Relaxed structures: P63/mmc BN(0001) on P-4m2 InGaSb2(100) [zincblende (110)]

10 cells of BN(0001) on 2 of InGaSb2(100), with [1-100] along [010]; the film is strained by +2.5% and +2.1% in the plane and +0.5% along its normal. The learned potential PET-MAD placed the film on the substrate, for up to three pairs of terminations. DFT then relaxed up to 6 Å on each side of the interface, with the rest of the substrate held and the rest of the film rigid, and the same atoms of each slab alone.

The strained slab of P63/mmc BN(0001) alone (60 B and 60 N atoms), relaxed in r2SCAN+rVV10:
120
Lattice="4.4447 0 0 0 12.7764 0 0 0 30.24" pbc="T T F"
N 1.677 0.157 6.723
B 3.158 0.157 6.724
B 0.935 1.435 6.725
N 3.899 1.435 6.723
N 1.677 2.713 6.723
B 3.158 2.713 6.725
B 0.935 3.99 6.725
N 3.899 3.99 6.723
N 1.677 5.268 6.723
B 3.158 5.268 6.725
B 0.935 6.546 6.724
N 3.899 6.546 6.723
N 1.676 7.824 6.723
B 3.158 7.823 6.725
B 0.935 9.101 6.725
N 3.899 9.101 6.723
N 1.677 10.379 6.723
B 3.158 10.378 6.724
B 0.935 11.656 6.725
N 3.899 11.656 6.723
B 1.663 0.163 10.093
N 3.144 0.163 10.093
N 0.921 1.441 10.093
B 3.885 1.44 10.094
B 1.663 2.719 10.093
N 3.144 2.719 10.093
N 0.921 3.996 10.093
B 3.885 3.997 10.092
B 1.663 5.274 10.094
N 3.144 5.274 10.093
N 0.921 6.551 10.093
B 3.885 6.551 10.093
B 1.663 7.829 10.094
N 3.144 7.829 10.093
N 0.922 9.107 10.093
B 3.886 9.107 10.094
B 1.663 10.384 10.093
N 3.144 10.385 10.093
N 0.921 11.662 10.093
B 3.885 11.662 10.093
N 1.661 0.165 13.493
B 3.142 0.166 13.493
B 0.92 1.443 13.493
N 3.884 1.443 13.493
N 1.661 2.721 13.493
B 3.142 2.721 13.493
B 0.92 3.998 13.493
N 3.884 3.998 13.493
N 1.661 5.276 13.493
B 3.142 5.276 13.493
B 0.92 6.554 13.493
N 3.884 6.554 13.493
N 1.661 7.831 13.493
B 3.142 7.831 13.493
B 0.92 9.109 13.493
N 3.884 9.109 13.493
N 1.661 10.387 13.493
B 3.142 10.387 13.493
B 0.92 11.664 13.493
N 3.884 11.664 13.493
B 1.658 0.163 16.745
N 3.139 0.163 16.745
N 0.917 1.441 16.745
B 3.881 1.441 16.745
B 1.658 2.718 16.745
N 3.139 2.718 16.745
N 0.917 3.996 16.745
B 3.881 3.996 16.745
B 1.658 5.274 16.745
N 3.139 5.274 16.745
N 0.917 6.551 16.745
B 3.881 6.551 16.745
B 1.658 7.829 16.745
N 3.139 7.829 16.745
N 0.917 9.107 16.745
B 3.881 9.107 16.745
B 1.658 10.384 16.745
N 3.139 10.384 16.745
N 0.917 11.662 16.745
B 3.881 11.662 16.745
N 1.664 0.152 20.14
B 3.145 0.153 20.141
B 0.923 1.431 20.141
N 3.886 1.43 20.14
N 1.664 2.708 20.14
B 3.145 2.708 20.141
B 0.923 3.986 20.141
N 3.886 3.985 20.14
N 1.664 5.263 20.14
B 3.145 5.263 20.141
B 0.923 6.541 20.141
N 3.886 6.541 20.14
N 1.664 7.818 20.14
B 3.145 7.819 20.141
B 0.923 9.096 20.141
N 3.886 9.096 20.14
N 1.664 10.374 20.14
B 3.145 10.374 20.141
B 0.923 11.652 20.141
N 3.886 11.651 20.14
B 1.669 0.16 23.514
N 3.15 0.159 23.517
N 0.927 1.437 23.517
B 3.892 1.437 23.514
B 1.669 2.715 23.514
N 3.15 2.715 23.517
N 0.927 3.992 23.517
B 3.892 3.993 23.514
B 1.669 5.27 23.514
N 3.15 5.27 23.517
N 0.927 6.548 23.517
B 3.892 6.548 23.514
B 1.669 7.825 23.514
N 3.15 7.825 23.517
N 0.927 9.103 23.517
B 3.892 9.103 23.514
B 1.669 10.381 23.514
N 3.15 10.381 23.517
N 0.927 11.658 23.517
B 3.892 11.658 23.514

The interface (60 B, 10 Ga, 10 In, 60 N and 20 Sb atoms), relaxed in r2SCAN+rVV10:
160
Lattice="4.4447 0 0 0 12.7764 0 0 0 56" pbc="T T F"
Sb 2.215 4.46 7.558
Sb 2.215 10.848 7.558
In 4.438 5.939 8.308
In 4.438 12.327 8.308
Ga 2.228 3.246 9.94
Ga 2.228 9.634 9.94
Sb 0.003 1.752 10
Sb 0.003 8.14 10
In 0 0 12.217
Sb 2.222 4.681 12.217
In 0 6.388 12.217
Sb 2.222 11.069 12.217
Sb 0 1.708 14.44
Ga 2.222 3.194 14.44
Sb 0 8.096 14.44
Ga 2.222 9.582 14.44
In 0 0 16.662
Sb 2.222 4.681 16.662
In 0 6.388 16.662
Sb 2.222 11.069 16.662
Sb 0 1.708 18.884
Ga 2.222 3.194 18.884
Sb 0 8.096 18.884
Ga 2.222 9.582 18.884
In 0 0 21.107
Sb 2.222 4.681 21.107
In 0 6.388 21.107
Sb 2.222 11.069 21.107
Ga 2.222 3.17 23.295
Ga 2.222 9.559 23.295
Sb 0 1.68 23.367
Sb 0 8.057 23.38
Sb 2.22 4.697 25.495
Sb 2.221 11.089 25.491
In 4.444 0.034 25.684
In 4.443 6.422 25.706
Ga 2.229 2.727 27.256
Ga 2.214 9.129 27.258
Sb 0.007 1.525 28.109
Sb 4.437 7.934 28.123
N 1.482 0.46 31.678
B 2.962 0.461 31.681
B 0.74 1.738 31.687
N 3.704 1.738 31.697
N 1.481 3.016 31.669
B 2.962 3.014 31.682
B 0.739 4.294 31.666
N 3.703 4.293 31.667
N 1.482 5.571 31.667
B 2.962 5.572 31.675
B 0.739 6.848 31.676
N 3.703 6.849 31.691
N 1.484 8.124 31.677
B 2.962 8.123 31.684
B 0.741 9.401 31.671
N 3.704 9.4 31.673
N 1.481 10.679 31.657
B 2.963 10.678 31.667
B 0.741 11.959 31.663
N 3.703 11.958 31.668
B 1.49 0.474 34.967
N 2.97 0.473 34.966
B 3.714 1.75 34.966
N 0.749 1.751 34.967
B 1.492 3.028 34.967
N 2.973 3.028 34.966
N 0.75 4.306 34.965
B 3.713 4.306 34.966
B 1.492 5.585 34.97
N 2.973 5.584 34.966
N 0.749 6.862 34.966
B 3.713 6.862 34.965
B 1.492 8.139 34.966
N 2.972 8.14 34.966
N 0.751 9.416 34.964
B 3.715 9.417 34.963
B 1.491 10.695 34.964
N 2.972 10.695 34.964
N 0.749 11.972 34.964
B 3.713 11.973 34.967
N 1.489 0.471 38.226
B 2.97 0.472 38.226
B 0.747 1.749 38.226
N 3.711 1.749 38.226
N 1.489 3.027 38.226
B 2.97 3.027 38.226
B 0.747 4.304 38.226
N 3.711 4.304 38.226
N 1.489 5.582 38.226
B 2.97 5.582 38.226
B 0.747 6.86 38.226
N 3.711 6.86 38.226
N 1.489 8.137 38.226
B 2.97 8.137 38.226
B 0.747 9.415 38.226
N 3.711 9.415 38.226
N 1.489 10.693 38.226
B 2.97 10.693 38.226
B 0.747 11.97 38.226
N 3.711 11.97 38.226
B 1.486 0.469 41.477
N 2.967 0.469 41.478
N 0.744 1.747 41.478
B 3.708 1.747 41.477
B 1.486 3.024 41.477
N 2.967 3.024 41.478
N 0.744 4.302 41.478
B 3.708 4.302 41.477
B 1.486 5.58 41.477
N 2.967 5.58 41.478
N 0.744 6.857 41.478
B 3.708 6.857 41.477
B 1.486 8.135 41.477
N 2.967 8.135 41.478
N 0.744 9.413 41.478
B 3.708 9.413 41.477
B 1.486 10.69 41.477
N 2.967 10.69 41.478
N 0.744 11.968 41.478
B 3.708 11.968 41.477
N 1.492 0.459 44.873
B 2.973 0.459 44.874
B 0.75 1.736 44.874
N 3.714 1.736 44.873
N 1.492 3.014 44.873
B 2.973 3.014 44.874
B 0.75 4.292 44.874
N 3.714 4.292 44.873
N 1.492 5.569 44.873
B 2.973 5.569 44.874
B 0.75 6.847 44.874
N 3.714 6.847 44.873
N 1.492 8.124 44.873
B 2.973 8.125 44.874
B 0.75 9.402 44.874
N 3.714 9.402 44.873
N 1.492 10.68 44.873
B 2.973 10.68 44.874
B 0.75 11.958 44.874
N 3.714 11.957 44.873
B 1.497 0.466 48.247
B 3.719 1.743 48.247
B 1.497 3.021 48.247
B 3.719 4.298 48.247
B 1.497 5.576 48.247
B 3.719 6.854 48.247
B 1.497 8.132 48.247
B 3.719 9.409 48.247
B 1.497 10.687 48.247
B 3.719 11.964 48.247
N 2.977 0.466 48.25
N 0.755 1.743 48.25
N 2.977 3.021 48.25
N 0.755 4.298 48.25
N 2.977 5.576 48.25
N 0.755 6.854 48.25
N 2.977 8.131 48.25
N 0.755 9.409 48.25
N 2.977 10.687 48.25
N 0.755 11.964 48.25
